Relaxed surfaces of CoSn8 (P-62m)

Miller indices refer to the conventional cell with roughly a = 8.1 Å, c = 4.0 Å. A slab's termination, or an adsorbate's site, needn't be the most stable one. Unless it was free, the lattice is the bulk crystal's, which may come from another functional.

A (10-10) slab (2 Co and 16 Sn atoms), relaxed in r2SCAN+rVV10:
18
Lattice="4.0057 0 0 0 8.0079 0 0 0 26.0482" pbc="T T F"
Sn 0 5.311 7.174
Sn 2.003 7.965 7.512
Sn 2.003 3.126 7.905
Sn 0 1.25 9.573
Sn 2.003 5.789 9.57
Co 0 3.985 9.658
Sn 2.003 3.1 11.174
Sn 2.003 0.043 11.902
Sn 0 5.47 11.969
Sn 0 1.466 14.08
Sn 2.003 4.047 14.146
Sn 2.003 7.104 14.874
Co 0 7.989 16.39
Sn 2.003 1.785 16.478
Sn 0 5.254 16.475
Sn 2.003 7.13 18.143
Sn 2.003 3.961 18.536
Sn 0 1.307 18.874

A (20-21) slab (8 Co and 64 Sn atoms), relaxed in r2SCAN+rVV10 with the first 24 atoms held:
72
Lattice="8.0079 0 0 0 21.1921 0 0 0 24.7667" pbc="T T F"
Sn 6.613 7.639 10.556
Sn 2.609 18.235 10.556
Sn 6.176 4.543 11.073
Sn 2.172 15.139 11.073
Sn 6.613 1.447 11.589
Sn 2.609 12.043 11.589
Sn 4.004 9.084 11.946
Sn 0 19.68 11.946
Sn 0.916 3.504 12.272
Sn 4.92 14.1 12.272
Co 0 6.057 12.383
Sn 2.79 6.057 12.383
Co 4.004 16.653 12.383
Sn 6.794 16.653 12.383
Sn 0.916 8.61 12.495
Sn 4.92 19.206 12.495
Sn 4.004 3.03 12.82
Sn 0 13.626 12.82
Sn 2.609 0.071 13.178
Sn 6.613 10.667 13.178
Sn 6.176 7.571 13.694
Sn 2.172 18.167 13.694
Sn 6.613 4.475 14.21
Sn 2.609 15.072 14.21
Sn 4.916 13.136 7.303
Sn 1.432 2.618 7.573
Sn 7.006 4.453 7.81
Sn 2.758 15.09 7.877
Sn 4.03 18.654 7.93
Sn 1.473 20.768 7.889
Sn 0.09 7.55 7.967
Sn 6.541 1.489 8.133
Sn 2.118 12.195 8.423
Sn 7.096 19.044 8.713
Sn 4.075 3.184 8.922
Sn 2.465 8.975 9.118
Sn 4.78 10.996 9.419
Sn 0.033 16.293 9.372
Sn 4.001 6.246 9.495
Sn 6.679 13.521 9.686
Sn 4.858 16.184 9.828
Co 7.701 0.004 9.873
Co 7.986 2.938 9.925
Sn 0.987 5.456 9.908
Co 3.94 13.591 9.94
Sn 4.797 20.805 9.957
Sn 7.949 10.591 10.277
Sn 1.954 1.246 10.354
Sn 5.958 0.272 14.412
Sn 3.945 12.119 14.489
Sn 0.793 1.905 14.809
Co 7.944 9.12 14.827
Co 3.982 19.772 14.841
Co 3.697 1.514 14.893
Sn 0.854 6.526 14.939
Sn 4.991 17.254 14.859
Sn 2.675 9.189 15.08
Sn 0.776 11.715 15.347
Sn 8.005 16.464 15.272
Sn 4.037 6.417 15.395
Sn 6.469 13.736 15.648
Sn 0.071 19.526 15.845
Sn 3.092 3.667 16.053
Sn 6.122 10.515 16.344
Sn 2.538 0.029 16.634
Sn 0.026 4.056 16.837
Sn 4.094 15.16 16.8
Sn 5.477 1.943 16.877
Sn 6.762 7.62 16.89
Sn 3.002 18.257 16.957
Sn 5.436 20.092 17.194
Sn 0.912 9.575 17.464

A (11-20) slab (3 Co and 24 Sn atoms), relaxed in r2SCAN+rVV10 with the first 13 atoms held:
27
Lattice="4.0057 0 0 0 13.87 0 0 0 26.9104" pbc="T T F"
Sn 2.003 6.935 11.144
Sn 0 4.518 11.581
Sn 0 9.352 11.581
Sn 0 0 11.763
Sn 2.003 2.312 12.976
Co 0 6.935 12.976
Sn 2.003 11.558 12.976
Sn 2.003 5.348 13.892
Sn 2.003 8.522 13.892
Sn 2.003 0 15.148
Sn 0 2.417 15.585
Sn 0 11.453 15.585
Sn 0 6.935 15.766
Sn 2.003 0 7.095
Sn 0 2.26 7.558
Sn 0 11.61 7.558
Co 0 0 9.139
Sn 2.003 4.485 9.155
Sn 2.003 9.385 9.155
Sn 2.003 1.58 9.873
Sn 2.003 12.29 9.873
Co 0 0 16.836
Sn 2.003 4.556 16.804
Sn 2.003 9.314 16.804
Sn 2.003 1.576 17.933
Sn 2.003 12.294 17.933
Sn 0 0 19.596

A (21-31) slab (5 Co and 40 Sn atoms), relaxed in r2SCAN+rVV10 with the first 17 atoms held:
45
Lattice="8.9538 0 0 0.0031 11.3273 0 0 0 24.9806" pbc="T T F"
Sn 4.633 10.562 10.566
Sn 8.88 2.067 10.752
Sn 0.899 7.082 10.796
Sn 7.091 8.618 11.068
Co 7.165 0.003 11.161
Sn 4.128 7.512 11.261
Sn 4.48 4.251 11.527
Sn 7.709 4.809 11.826
Sn 2.499 1.848 12.59
Sn 6.422 2.067 12.76
Sn 1.718 4.899 12.946
Sn 2.691 9.915 12.989
Sn 8.88 0.124 13.261
Co 0.003 2.835 13.354
Sn 5.92 10.344 13.454
Sn 6.272 7.083 13.72
Sn 0.547 7.641 14.019
Sn 0.769 9.561 7.382
Sn 4.131 10.207 7.562
Sn 7.606 7.549 8.199
Sn 2.862 7.539 8.36
Sn 7.005 10.628 8.494
Sn 8.253 4.477 8.843
Sn 5.239 5.728 8.789
Co 5.289 8.412 9.121
Sn 2.313 4.556 9.165
Sn 2.787 1.411 9.461
Sn 6.01 1.956 9.574
Sn 0.671 10.351 10.328
Sn 4.305 4.646 14.898
Sn 8.282 4.928 14.936
Sn 3.495 7.683 14.857
Sn 4.554 1.511 15.101
Co 1.858 5.728 15.358
Sn 1.685 2.942 15.613
Sn 7.718 1.967 15.68
Sn 8.099 10.178 15.989
Sn 2.433 10.583 16.071
Sn 6.101 7.83 16.782
Sn 1.148 7.902 17.135
Co 3.707 8.646 17.116
Sn 6.484 4.859 17.296
Sn 5.235 10.682 17.382
Sn 3.565 6.064 17.649
Sn 0.787 4.955 17.761

A (21-30) slab (4 Co and 32 Sn atoms), relaxed in r2SCAN+rVV10 with the first 16 atoms held:
36
Lattice="4.0057 0 0 0 21.1868 0 0 0 26.7105" pbc="T T F"
Co 0 1.513 11.588
Sn 0 15.661 11.707
Sn 2.003 3.245 12.188
Sn 2.003 8.734 12.41
Sn 0 11.189 12.382
Sn 2.003 18.16 12.462
Sn 2.003 0.128 12.787
Sn 0 6.443 13.296
Sn 2.003 13.62 13.335
Co 0 9.08 14.209
Sn 0 2.041 14.328
Sn 2.003 10.811 14.809
Sn 2.003 16.301 15.031
Sn 0 18.756 15.004
Sn 2.003 4.54 15.083
Sn 2.003 7.695 15.409
Sn 2.003 14.853 7.129
Sn 0 17.171 7.154
Sn 0 12.707 7.994
Sn 2.003 19.644 8.314
Co 0 15.238 9.124
Sn 2.003 16.915 9.566
Sn 2.003 1.286 9.693
Sn 0 3.629 9.837
Sn 2.003 10.809 9.988
Sn 2.003 13.805 10.133
Sn 0 20.141 10.687
Sn 2.003 6.015 10.806
Sn 2.003 21.059 15.812
Sn 0 13.995 15.858
Co 0 16.611 16.677
Sn 0 9.466 16.916
Sn 2.003 12.186 17.48
Sn 2.003 18.371 17.48
Sn 2.003 15.262 18.04
Sn 0 17.098 19.395

A (31-40) slab (6 Co and 48 Sn atoms), relaxed in r2SCAN+rVV10 with the first 27 atoms held:
54
Lattice="4.0057 0 0 0 28.8728 0 0 0 28.5888" pbc="T T F"
Sn 2.003 3.999 11.514
Sn 2.003 14.436 11.715
Sn 0 24.094 11.832
Sn 0 7.286 12.327
Sn 2.003 0.951 12.394
Sn 2.003 26.652 12.356
Sn 0 19.703 12.91
Co 0 9.994 12.998
Sn 2.003 17.26 13.161
Sn 2.003 11.773 13.438
Sn 2.003 22.21 13.639
Sn 0 2.995 13.755
Sn 2.003 5.552 14.28
Sn 2.003 8.724 14.318
Sn 0 15.059 14.251
Sn 0 27.476 14.834
Co 0 17.768 14.921
Sn 2.003 25.033 15.084
Sn 2.003 19.546 15.361
Sn 2.003 1.11 15.562
Sn 0 10.768 15.679
Sn 2.003 13.326 16.203
Sn 2.003 16.498 16.241
Sn 0 22.833 16.174
Sn 0 6.377 16.757
Co 0 25.541 16.844
Sn 2.003 3.934 17.008
Sn 0 25.055 7.171
Sn 2.003 22.757 7.357
Sn 2.003 27.7 8.123
Sn 0 20.719 8.442
Sn 0 4.113 9.07
Sn 2.003 1.809 9.25
Co 0 23.325 9.304
Sn 2.003 25.064 9.579
Sn 2.003 6.597 10.015
Sn 0 28.434 10.394
Sn 2.003 22.041 10.467
Sn 2.003 19.037 10.561
Sn 0 11.928 11.068
Co 0 2.236 11.168
Sn 2.003 9.558 11.152
Sn 2.003 8.758 17.346
Sn 2.003 27.268 17.303
Sn 0 18.403 17.577
Sn 2.003 21.148 17.894
Sn 0 1.732 18.07
Sn 2.003 24.272 18.271
Co 0 4.413 18.633
Sn 2.003 6.231 19.246
Sn 0 26.211 19.53
Sn 2.003 0.019 19.835
Sn 2.003 3.182 20.107
Sn 0 5.155 21.277

A (20-21) slab (4 Co and 32 Sn atoms), relaxed in r2SCAN+rVV10 with the first 17 atoms held:
36
Lattice="8.0079 0 0 4.0039 10.596 0 0 0 26.4826" pbc="T T F"
Sn 2.172 0.004 10.961
Sn 6.613 7.504 11.478
Sn 8.008 4.545 11.835
Sn 8.924 9.561 12.161
Co 4.004 1.518 12.272
Sn 6.794 1.518 12.272
Sn 4.92 4.071 12.383
Sn 4.004 9.087 12.709
Sn 2.609 6.128 13.067
Sn 2.172 3.032 13.583
Sn 6.613 10.533 14.099
Sn 8.008 7.574 14.457
Sn 4.92 1.994 14.783
Co 4.004 4.547 14.894
Sn 6.794 4.547 14.894
Sn 4.92 7.099 15.005
Sn 8.008 1.519 15.331
Sn 8.899 8.565 7.246
Sn 6.535 10.285 7.894
Sn 6.19 7.384 8.342
Sn 7.997 1.306 9.4
Sn 8.786 6.451 9.394
Sn 4.787 1.034 9.61
Sn 10.639 9.048 9.593
Co 7.935 9.027 9.877
Sn 3.852 6.22 10.267
Sn 2.687 3.092 10.409
Sn 10.163 6.037 16.097
Sn 10.94 9.448 16.412
Sn 8.109 10.198 16.673
Sn 2.656 2.962 16.766
Co 3.95 7.418 17.327
Sn 4.783 4.964 17.536
Sn 6.355 7.974 17.643
Sn 7.899 5.35 17.811
Sn 10.229 7.158 18.988

A (20-21) slab (6 Co and 48 Sn atoms), relaxed in r2SCAN+rVV10 with the first 17 atoms held:
54
Lattice="8.0079 0 0 4.0039 10.596 0 0 0 31.7259" pbc="T T F"
Sn 2.172 3.032 13.583
Sn 6.613 10.533 14.099
Sn 8.008 7.574 14.457
Sn 4.92 1.994 14.783
Co 4.004 4.547 14.894
Sn 6.794 4.547 14.894
Sn 4.92 7.099 15.005
Sn 8.008 1.519 15.331
Sn 10.617 9.157 15.688
Sn 10.18 6.061 16.205
Sn 2.609 2.965 16.721
Sn 4.004 0.007 17.079
Sn 4.92 5.023 17.404
Co 4.004 7.575 17.515
Sn 6.794 7.575 17.515
Sn 4.92 10.128 17.627
Sn 8.008 4.548 17.952
Sn 8.886 8.57 7.162
Sn 6.542 10.252 7.924
Sn 6.254 7.364 8.358
Sn 8.922 6.458 9.296
Sn 8.058 1.359 9.401
Sn 10.641 9.155 9.432
Sn 4.792 1.062 9.636
Co 7.993 9.056 9.875
Sn 2.721 3.083 10.441
Sn 3.975 6.651 10.544
Sn 6.186 10.568 11.029
Sn 6.851 7.372 11.443
Sn 8.101 4.426 11.75
Sn 6.744 1.549 12.227
Sn 9.016 9.602 12.169
Co 4.003 1.483 12.345
Sn 4.926 4.096 12.342
Sn 4.025 9.041 12.773
Sn 2.5 6.073 13.128
Sn 6.585 1.618 18.269
Sn 10.211 9.127 18.855
Sn 2.545 6.08 19.294
Sn 4.099 3.124 19.68
Sn 1.097 2.502 20.008
Co 0.035 0.055 20.051
Sn 4.94 8.048 20.065
Sn 2.794 0.001 20.228
Sn 8.152 7.862 20.666
Sn 7.239 4.98 21.02
Sn 6.24 1.562 21.339
Sn 4.328 5.436 21.746
Sn 10.749 9.134 22.041
Co 8.134 3.004 22.292
Sn 0.877 0.558 22.7
Sn 2.499 3.349 22.849
Sn 4.016 0.599 23.009
Sn 6.272 3.679 23.703

A (10-12) slab (6 Co and 48 Sn atoms), relaxed in r2SCAN+rVV10 with the first 20 atoms held:
54
Lattice="8.0079 0 0 0 14.4369 0 0 0 25.8543" pbc="T T F"
Sn 4.004 3.888 11.017
Sn 2.609 11.207 10.988
Sn 0.916 3.191 11.219
Sn 6.176 1.667 11.659
Co 4.004 8.886 11.659
Sn 6.794 8.886 11.659
Sn 0.916 0.143 12.099
Sn 2.609 6.564 12.329
Sn 4.004 13.883 12.3
Sn 6.613 4.545 12.913
Sn 0 11.662 12.942
Sn 4.92 10.966 13.143
Co 0 2.223 13.583
Sn 2.79 2.223 13.583
Sn 2.172 9.441 13.583
Sn 4.92 7.917 14.023
Sn 0 7.22 14.224
Sn 6.613 14.338 14.254
Sn 2.609 12.319 14.837
Sn 4.004 4.999 14.866
Sn 3.006 9.606 7.082
Sn 0.791 1.669 7.251
Sn 6.542 7.592 7.611
Sn 6.037 0.299 7.773
Sn 0.648 13.258 8.168
Co 4.183 7.78 8.293
Sn 3.111 5.519 8.357
Sn 0.24 10.087 8.42
Sn 3.681 12.466 8.363
Sn 6.63 3.038 8.867
Sn 0.224 5.751 9.417
Sn 5.121 9.945 9.398
Sn 2.589 0.995 9.526
Sn 2.166 8.252 9.846
Co 7.938 0.954 9.877
Sn 5.226 6.714 10.392
Sn 6.584 13.155 10.389
Sn 0.961 4.324 15.047
Co 3.995 10.14 15.444
Sn 6.182 2.785 15.454
Sn 6.595 10.389 15.749
Sn 1.037 1.159 15.881
Sn 2.906 8.115 16.551
Sn 4.059 1.19 16.814
Sn 4.601 12.575 17.043
Sn 7.607 13.065 16.955
Sn 8 8.079 17.065
Co 0.047 3.207 17.175
Sn 2.095 10.959 17.543
Sn 7.042 5.339 17.675
Sn 4.151 5.771 17.731
Sn 2.37 3.465 17.904
Sn 4.843 9.771 18.174
Sn 6.812 1.375 18.251

A (10-11) slab (3 Co and 24 Sn atoms), relaxed in r2SCAN+rVV10 with the first 11 atoms held:
27
Lattice="8.0079 0 0 4.0039 8.0087 0 0 0 24.1603" pbc="T T F"
Sn 10.617 7.92 10.083
Sn 6.176 3.005 10.609
Sn 6.613 6.1 11.134
Sn 0.916 1.631 11.402
Sn 4.004 1.003 11.765
Sn 2.79 4.007 12.343
Co 8.008 4.007 12.343
Sn 4.004 7.01 12.921
Sn 8.924 6.383 13.284
Sn 6.613 1.914 13.552
Sn 6.176 5.009 14.077
Sn 6.219 0.767 7.07
Sn 6.469 3.648 7.662
Sn 4.758 7.594 7.793
Sn 7.985 7.225 8.635
Sn 2.517 1.914 8.726
Co 7.925 1.894 9.015
Sn 4.102 5.008 9.456
Sn 8.881 4.37 9.655
Sn 8.952 3.647 14.889
Sn 4.003 2.827 14.989
Sn 2.379 0.009 15.057
Co 8.069 6.114 15.663
Sn 10.678 6.162 15.881
Sn 7.728 1.215 16.319
Sn 4.746 0.28 16.901
Sn 6.881 4.408 17.056

A (0001) slab (3 Co and 24 Sn atoms), relaxed in r2SCAN+rVV10 with the first 9 atoms held:
27
Lattice="8.0079 0 0 -4.0039 6.935 0 0 0 24.2942" pbc="T T F"
Sn 6.176 0 11.146
Sn 0.916 1.587 11.146
Sn 4.004 2.312 11.146
Sn 0 4.623 11.146
Sn -3.088 5.348 11.146
Co 0 0 13.148
Sn 2.79 0 13.148
Sn -1.395 2.417 13.148
Sn 2.609 4.518 13.148
Sn 6.262 0 6.787
Sn 0.873 1.512 6.787
Sn -3.131 5.423 6.787
Sn 4.004 2.312 7.876
Sn 0 4.623 7.876
Sn 2.537 0 8.951
Sn -1.269 2.197 8.951
Sn 2.735 4.738 8.951
Co 0 0 9.11
Sn 5.762 0 14.839
Sn 1.123 1.945 14.839
Sn -2.881 4.99 14.839
Co 0 0 16.096
Sn 4.004 2.312 16.416
Sn 0 4.623 16.416
Sn 2.251 0 17.18
Sn -1.126 1.95 17.18
Sn 2.878 4.985 17.18

A (10-12) slab (6 Co and 48 Sn atoms), relaxed in r2SCAN+rVV10 with the first 20 atoms held:
54
Lattice="8.0079 0 0 0 14.4369 0 0 0 25.242" pbc="T T F"
Sn 6.613 13.227 10.405
Sn 4.004 3.888 11.017
Sn 2.609 11.207 10.988
Sn 0.916 3.191 11.219
Sn 6.176 1.667 11.659
Co 4.004 8.886 11.659
Sn 6.794 8.886 11.659
Sn 0.916 0.143 12.099
Sn 2.609 6.564 12.329
Sn 4.004 13.883 12.3
Sn 6.613 4.545 12.913
Sn 0 11.662 12.942
Sn 4.92 10.966 13.143
Co 0 2.223 13.583
Sn 2.79 2.223 13.583
Sn 2.172 9.441 13.583
Sn 4.92 7.917 14.023
Sn 0 7.22 14.224
Sn 6.613 14.338 14.254
Sn 2.609 12.319 14.837
Sn 0.822 1.466 7.084
Sn 2.831 9.672 7.087
Sn 6.455 7.599 7.511
Sn 6.023 0.261 7.775
Sn 2.878 5.778 7.811
Sn 0.617 13.107 8.126
Sn 4.029 3.005 8.174
Co 4.093 7.861 8.173
Sn 3.654 12.468 8.299
Sn 0.109 10.011 8.543
Sn 6.985 3.101 8.721
Sn 0.185 5.828 9.243
Sn 5.072 9.939 9.381
Sn 2.579 0.731 9.518
Co 7.98 0.96 9.812
Sn 2.163 8.244 9.874
Sn 5.117 6.74 10.262
Sn 1.113 4.368 14.98
Sn 6.167 2.864 15.368
Co 3.976 10.148 15.43
Sn 6.583 10.377 15.724
Sn 1.068 1.169 15.861
Sn 4.189 5.281 15.999
Sn 2.981 8.008 16.521
Sn 4.113 1.097 16.699
Sn 7.658 13.077 16.943
Co 0.089 3.247 17.069
Sn 0.025 8.103 17.068
Sn 4.621 12.439 17.116
Sn 6.882 5.331 17.431
Sn 2.019 10.847 17.467
Sn 2.451 3.51 17.731
Sn 6.835 1.436 18.155
Sn 4.826 9.643 18.158
